Relaxed surfaces of SrCa3O4 (Cmmm)

Miller indices refer to the conventional cell with roughly a = 9.8 Å, b = 6.9 Å, c = 3.5 Å. A slab's termination, or an adsorbate's site, needn't be the most stable one. Unless it was free, the lattice is the bulk crystal's, which may come from another functional.

A (100) slab (9 Ca, 12 O and 3 Sr atoms), relaxed in r2SCAN with the first 8 atoms held:
24
Lattice="3.4567 0 0 0 6.9235 0 0 0 27.6772" pbc="T T F"
Ca 1.728 1.731 12.639
O 0 3.462 12.592
Ca 1.728 5.193 12.639
O 0 0 12.687
Ca 0 0 15.085
O 1.728 1.659 15.085
Sr 0 3.462 15.085
O 1.728 5.264 15.085
O 0 0 7.748
Ca 1.728 1.754 7.785
O 0 3.462 7.817
Ca 1.728 5.17 7.785
Sr 0 0 10.189
O 1.728 1.807 10.181
Ca 0 3.462 10.19
O 1.728 5.116 10.181
O 0 0 17.536
Ca 1.728 1.713 17.534
Ca 1.728 5.211 17.534
O 0 3.462 17.57
O 1.728 1.805 19.879
Ca 0 3.462 19.865
O 1.728 5.119 19.879
Sr 0 0 20.043

A (021) slab (15 Ca, 20 O and 5 Sr atoms), relaxed in r2SCAN:
40
Lattice="6.9183 0 0 0.0002 6.9183 0 0 0 25.2851" pbc="T T F"
Sr 3.469 3.469 7.617
O 1.696 1.696 7.733
O 5.23 5.23 7.806
Ca 6.916 6.916 7.813
O 5.225 1.701 7.872
Ca 6.908 3.481 7.854
O 1.701 5.225 7.872
Ca 3.482 6.908 7.854
O 6.888 6.888 10.144
Sr 1.746 1.746 10.191
Ca 5.185 1.75 10.2
O 3.504 3.504 10.185
O 6.889 3.503 10.202
Ca 1.751 5.185 10.2
Ca 5.187 5.187 10.195
O 3.503 6.889 10.202
Sr 0.01 0.01 12.643
Ca 3.469 0.01 12.643
O 5.159 1.78 12.643
Ca 0.01 3.469 12.643
Ca 3.469 3.469 12.643
O 1.78 5.159 12.643
O 5.157 5.157 12.589
O 1.782 1.782 12.696
O 3.436 0.05 15.083
O 0.051 0.051 15.141
Ca 1.751 1.751 15.09
Ca 5.188 1.753 15.085
O 0.05 3.436 15.083
O 3.435 3.435 15.1
Ca 1.753 5.188 15.085
Sr 5.193 5.193 15.095
Ca 3.457 0.03 17.431
O 5.238 1.713 17.413
Ca 0.031 3.457 17.431
O 1.714 5.238 17.413
Ca 0.023 0.023 17.472
O 1.709 1.709 17.479
O 5.243 5.243 17.552
Sr 3.47 3.47 17.668
